Relaxed surfaces of IrNi7As7TeSe8 (P1)

Miller indices refer to the conventional cell with roughly a = 5.9 Å, b = 8.3 Å, c = 8.3 Å, alpha = 90.0°, beta = 90.0°, gamma = 90.0°. A slab's termination, or an adsorbate's site, needn't be the most stable one. Unless it was free, the lattice is the bulk crystal's, which may come from another functional.

A (100) slab (14 As, 2 Ir, 14 Ni, 16 Se and 2 Te atoms), relaxed in r2SCAN with the first 24 atoms held:
48
Lattice="8.3429 0 0 0.008 8.3512 0 0 0 24.6391" pbc="T T F"
As 4.066 1.018 10.085
As 3.073 4.164 10.083
As 8.285 5.149 10.104
Te 7.198 8.335 10.141
Ni 2.036 2.1 10.806
Ni 6.126 2.149 10.812
Ni 2.018 6.21 10.816
Ni 6.175 6.168 10.818
Se 8.269 3.171 11.542
Se 5.06 4.168 11.531
Se 4.084 7.356 11.548
Se 1.035 8.339 11.554
Se 6.131 1.137 13.11
Se 3.027 2.097 13.086
Se 2.014 5.237 13.087
Se 7.151 6.195 13.11
Ir 8.327 0.004 13.797
Ni 8.259 4.138 13.833
Ni 4.097 4.175 13.828
Ni 4.079 8.313 13.84
As 1.031 2.118 14.509
As 5.128 6.224 14.542
As 2.045 7.218 14.536
As 6.152 3.145 14.551
Se 6.229 0.935 7.122
Se 7.312 6.07 7.143
Se 3.181 1.946 7.187
Se 2.115 5.045 7.182
Ir 0.017 8.228 7.931
Ni 4.128 4.036 8.006
Ni 0.03 4.102 8.014
Ni 4.207 8.268 8.018
As 1.101 2.021 8.454
As 6.226 3.023 8.457
As 5.228 6.129 8.454
As 2.124 7.127 8.467
As 4.138 0.913 16.154
As 3.157 4.083 16.173
As 8.338 5.05 16.159
Te 7.337 8.25 16.261
Ni 2.065 1.97 16.616
Ni 6.22 2.105 16.641
Ni 6.174 6.043 16.626
Ni 2.132 6.189 16.622
Se 0.031 2.996 17.468
Se 5.219 4.047 17.512
Se 4.19 7.138 17.474
Se 1.327 8.244 17.563

A (01-1) slab (14 As, 2 Ir, 14 Ni, 16 Se and 2 Te atoms), relaxed in r2SCAN with the first 24 atoms held:
48
Lattice="5.9257 0 0 0.0392 11.7988 0 0 0 24.685" pbc="T T F"
As 0.722 3.61 10.138
Se 3.67 5.127 10.07
As 0.757 9.625 10.108
Se 3.668 11.13 10.168
Ni 0.004 0.01 10.837
Ir 5.918 5.868 10.79
Ni 2.944 8.951 10.841
Ni 2.928 2.929 10.881
Se 5.242 8.224 11.546
As 2.19 0.738 11.581
Se 5.198 2.236 11.563
Te 2.268 6.669 11.62
As 2.224 3.647 13.101
As 2.225 9.609 13.101
Se 5.231 11.096 13.065
Se 5.236 5.178 13.156
Ni 2.917 0.007 13.77
Ni 0.028 2.937 13.822
Ni 0.054 8.844 13.832
Ni 2.948 5.856 13.873
As 0.698 0.717 14.459
Se 3.662 2.253 14.506
Se 3.688 8.171 14.512
As 0.752 6.622 14.563
Se 4.996 5.135 7.115
As 1.921 3.79 7.243
Se 5.033 11.038 7.193
As 1.948 9.697 7.251
Ni 5.79 3 8.043
Ni 2.812 5.823 7.987
Ni 5.819 8.902 8.049
Ni 2.828 11.722 8.047
Se 3.518 2.24 8.381
As 0.585 6.568 8.447
Se 3.535 8.144 8.382
As 0.582 0.674 8.482
As 0.661 3.701 16.154
As 0.642 9.505 16.165
Se 3.582 11.05 16.177
Se 3.552 5.236 16.272
Ir 5.825 0.032 16.615
Ni 2.878 2.991 16.63
Ni 5.841 5.978 16.621
Ni 2.85 8.761 16.625
As 1.963 6.757 17.44
Se 5.055 2.309 17.478
Se 5.04 8.117 17.489
Te 2.087 0.864 17.673

A (011) slab (14 As, 2 Ir, 14 Ni, 16 Se and 2 Te atoms), relaxed in r2SCAN with the first 24 atoms held:
48
Lattice="5.9257 0 0 0.0351 11.8101 0 0 0 24.6528" pbc="T T F"
As 2.149 2.292 10.118
As 0.716 11.109 10.105
As 0.683 5.235 10.22
As 2.185 8.198 10.181
Ni 2.867 0.033 10.778
Ni 5.904 3.024 10.882
Ni 2.888 5.978 10.901
Ni 5.915 8.919 10.89
Se 5.165 0.739 11.505
Se 3.611 3.705 11.554
Se 5.159 6.662 11.593
Se 3.623 9.604 11.573
Te 2.191 0.814 13.059
As 0.675 3.758 13.103
As 2.15 6.681 13.091
As 0.659 9.559 13.109
Ni 5.891 5.937 13.82
Ni 2.877 8.871 13.82
Ni 2.872 3.068 13.87
Ir 5.877 11.795 13.861
Se 5.16 2.352 14.549
Se 3.59 5.269 14.499
Se 5.153 8.166 14.53
Se 3.629 11.076 14.603
Te 2.224 6.919 6.985
As 2.07 1.002 7.219
As 0.766 3.847 7.184
As 0.818 9.864 7.251
Ni 0.026 0.127 8.037
Ni 2.862 3.034 8.045
Ir 0.032 5.977 8.035
Ni 2.892 9.076 8.082
Se 5.189 2.347 8.424
Se 3.627 11.273 8.397
Se 3.644 5.28 8.496
Se 5.204 8.355 8.499
As 0.66 5.346 16.206
As 2.168 8.293 16.223
As 0.663 11.26 16.228
As 2.166 2.41 16.28
Ni 2.949 6.066 16.635
Ni 2.927 0.182 16.68
Ni 5.81 3.114 16.675
Ni 5.812 9.004 16.659
Se 5.07 0.959 17.512
Se 3.647 3.913 17.505
Se 5.114 6.834 17.472
Se 3.656 9.784 17.484
